Relaxed crystal structures

KAlBi (P4/nmm), relaxed in r2SCAN:
{"group": "P4/nmm", "origin": 2, "cell": {"a": 5.192, "c": 7.723}, "sites": [["K", "2c", 0.25, 0.25, 0.33], ["Al", "2a", 0.75, 0.25, 0], ["Bi", "2c", 0.25, 0.25, 0.8175]]}

KAlBi (C2/m), relaxed in r2SCAN:
{"group": "C2/m", "cell": {"a": 11.354, "b": 4.587, "c": 8.132, "beta": 99.27}, "sites": [["K", "4i", 0.6221, 0, 0.3199], ["Al", "4i", 0.1121, 0, 0.9608], ["Bi", "4i", 0.3232, 0, 0.2126]]}

KAlBi (P21/c), relaxed in r2SCAN:
{"group": "P2_1/c", "cell": {"a": 8.387, "b": 6.117, "c": 8.239, "beta": 85.04}, "sites": [["K", "4e", 0.3468, 0.4761, 0.2294], ["Al", "4e", 0.9617, 0.1872, 0.9345], ["Bi", "4e", 0.1955, 0.5237, 0.835]]}

KAlBi (Immm), relaxed in r2SCAN:
{"group": "Immm", "cell": {"a": 9.735, "b": 4.462, "c": 10.2}, "sites": [["K", "4j", 0, 0.5, 0.2807], ["Al", "4e", 0.1326, 0, 0], ["Bi", "4f", 0.2853, 0.5, 0]]}

K3Al2Bi3 (Cmcm), no spin, relaxed in r2SCAN:
{"group": "Cmcm", "cell": {"a": 4.686, "b": 14.738, "c": 16.092}, "sites": [["K", "8f", 0, 0.4383, 0.1111], ["K", "4c", 0, 0.1563, 0.25], ["Al", "8f", 0, 0.743, 0.0936], ["Bi", "8f", 0, 0.1397, 0.0465], ["Bi", "4c", 0, 0.8342, 0.25]]}

KAlBi (C2/c), relaxed in r2SCAN:
{"group": "C2/c", "cell": {"a": 32.862, "b": 8.096, "c": 6.645, "beta": 83.17}, "sites": [["K", "8f", 0.081, 0.6504, 0.3449], ["K", "8f", 0.2035, 0.3295, 0.2798], ["Al", "8f", 0.0321, -0.0008, 0.1077], ["Al", "8f", 0.1422, -0.0032, 0.0621], ["Bi", "8f", 0.0867, 0.1937, 0.3399], ["Bi", "8f", 0.1853, 0.7952, 0.2915]]}

KAlBi (Pbcm), relaxed in r2SCAN:
{"group": "Pbcm", "cell": {"a": 47.077, "b": 7.713, "c": 6.791}, "sites": [["K", "4d", 0.1155, 0.8992, 0.25], ["K", "4d", 0.0324, 0.5689, 0.25], ["K", "4d", 0.1986, 0.5687, 0.25], ["K", "4d", 0.3455, 0.3941, 0.25], ["K", "4d", 0.2635, 0.0677, 0.25], ["K", "4d", 0.4419, 0.0132, 0.25], ["Al", "4c", 0.0776, 0.25, 0], ["Al", "4c", 0.1535, 0.25, 0], ["Al", "4c", 0.3094, 0.75, 0], ["Al", "4c", 0.3864, 0.75, 0], ["Al", "4c", 0.4983, 0.25, 0], ["Al", "4d", 0.4754, 0.5124, 0.25], ["Bi", "4d", 0.1155, 0.4467, 0.25], ["Bi", "4d", 0.0453, 0.0539, 0.25], ["Bi", "4d", 0.1858, 0.0539, 0.25], ["Bi", "4d", 0.3481, 0.9433, 0.25], ["Bi", "4d", 0.2764, 0.5562, 0.25], ["Bi", "4d", 0.4147, 0.5174, 0.25]]}

KAlBi (P21/m), relaxed in r2SCAN:
{"group": "P2_1/m", "cell": {"a": 7.703, "b": 6.785, "c": 47.078, "beta": 90.84}, "sites": [["K", "2e", 0.0096, 0.25, 0.0599], ["K", "2e", 0.0484, 0.25, 0.2349], ["K", "2e", 0.073, 0.25, 0.5313], ["K", "2e", 0.0725, 0.25, 0.6976], ["K", "2e", 0.3814, 0.25, 0.1497], ["K", "2e", 0.4026, 0.25, 0.6134], ["K", "2e", 0.5172, 0.25, 0.9427], ["K", "2e", 0.5632, 0.25, 0.2991], ["K", "2e", 0.5636, 0.25, 0.4667], ["K", "2e", 0.5852, 0.25, 0.762], ["K", "2e", 0.8944, 0.25, 0.382], ["K", "2e", 0.9031, 0.25, 0.8419], ["Al", "2e", 0.5612, 0.25, 0.0221], ["Al", "2e", 0.965, 0.25, 0.9747], ["Al", "4f", 0.2411, 0.5006, 0.4223], ["Al", "4f", 0.2419, 0.0467, 0.0017], ["Al", "4f", 0.2487, 0.0011, 0.8865], ["Al", "4f", 0.2509, 0.001, 0.3463], ["Al", "4f", 0.2725, 0.002, 0.81], ["Bi", "2e", 0.0101, 0.25, 0.913], ["Bi", "2e", 0.0412, 0.25, 0.4534], ["Bi", "2e", 0.0578, 0.25, 0.3127], ["Bi", "2e", 0.0866, 0.25, 0.7749], ["Bi", "2e", 0.4425, 0.25, 0.3854], ["Bi", "2e", 0.4553, 0.25, 0.8507], ["Bi", "2e", 0.5247, 0.25, 0.2207], ["Bi", "2e", 0.5284, 0.25, 0.0826], ["Bi", "2e", 0.5489, 0.25, 0.6846], ["Bi", "2e", 0.5657, 0.25, 0.5442], ["Bi", "2e", 0.9324, 0.25, 0.1537], ["Bi", "2e", 0.9507, 0.25, 0.6168]]}

KAlBi (Amm2), relaxed in r2SCAN:
{"group": "Amm2", "cell": {"a": 9.913, "b": 4.579, "c": 18.888}, "sites": [["K", "4c", 0.2517, 0, 0.725], ["K", "2a", 0, 0, 0.365], ["K", "2b", 0.5, 0, 0.3767], ["Al", "2a", 0, 0, 0.0073], ["Al", "4c", 0.2702, 0, 0.5198], ["Al", "2b", 0.5, 0, 0.5931], ["Bi", "2a", 0, 0, 0.594], ["Bi", "4c", 0.2393, 0, 0.9285], ["Bi", "2b", 0.5, 0, 0.1807]]}

KAlBi (I41/amd), relaxed in r2SCAN:
{"group": "I4_1/amd", "origin": 2, "cell": {"a": 10.832, "c": 16.449}, "sites": [["K", "16g", 0.216, 0.466, 0.875], ["Al", "16h", 0, 0.0994, 0.4544], ["Bi", "16h", 0, 0.0366, 0.2834]]}

KAlBi (C2/c), relaxed in r2SCAN:
{"group": "C2/c", "cell": {"a": 101.535, "b": 7.877, "c": 6.855, "beta": 92.52}, "sites": [["K", "4e", 0, 0.647, 0.25], ["K", "8f", 0.0378, 0.3194, 0.2746], ["K", "8f", 0.106, 0.1472, 0.3184], ["K", "8f", 0.0682, 0.8195, 0.2938], ["K", "8f", 0.1439, 0.8201, 0.3431], ["K", "8f", 0.1743, 0.3277, 0.3614], ["K", "8f", 0.2145, 0.6845, 0.3839], ["Al", "8f", 0.0173, 0, 0.0113], ["Al", "8f", 0.0887, 0.5, 0.0571], ["Al", "8f", 0.1233, 0.5, 0.0797], ["Al", "8f", 0.1951, -0.0023, 0.1223], ["Al", "8f", 0.2367, 0.2555, 0.3843], ["Al", "8f", 0.245, 0.5325, 0.1851], ["Al", "4c", 0.25, 0.25, 0], ["Bi", "4e", 0, 0.1961, 0.25], ["Bi", "8f", 0.0322, 0.8075, 0.271], ["Bi", "8f", 0.106, 0.6962, 0.3184], ["Bi", "8f", 0.0737, 0.3075, 0.2974], ["Bi", "8f", 0.1382, 0.3077, 0.3394], ["Bi", "8f", 0.1797, 0.8139, 0.3652], ["Bi", "8f", 0.2097, 0.2148, 0.3782]]}

KAl2Bi (Cmcm), no spin, relaxed in r2SCAN:
{"group": "Cmcm", "cell": {"a": 30.082, "b": 7.055, "c": 6.622}, "sites": [["K", "4c", 0, 0.6551, 0.25], ["K", "8g", 0.1578, 0.2557, 0.25], ["Al", "8e", 0.0653, 0, 0], ["Al", "8e", 0.2519, 0, 0], ["Al", "8g", 0.206, 0.7598, 0.25], ["Bi", "4c", 0, 0.1872, 0.25], ["Bi", "8g", 0.1113, 0.7445, 0.25]]}

KAlBi (P21/m), relaxed in r2SCAN:
{"group": "P2_1/m", "cell": {"a": 9.337, "b": 4.471, "c": 10.353, "beta": 102.85}, "sites": [["K", "2e", 0.0999, 0.25, 0.1796], ["K", "2e", 0.2828, 0.25, 0.7019], ["Al", "2e", 0.4468, 0.25, 0.1111], ["Al", "2e", 0.4479, 0.25, 0.3715], ["Bi", "2e", 0.7128, 0.25, 0.0174], ["Bi", "2e", 0.7141, 0.25, 0.568]]}
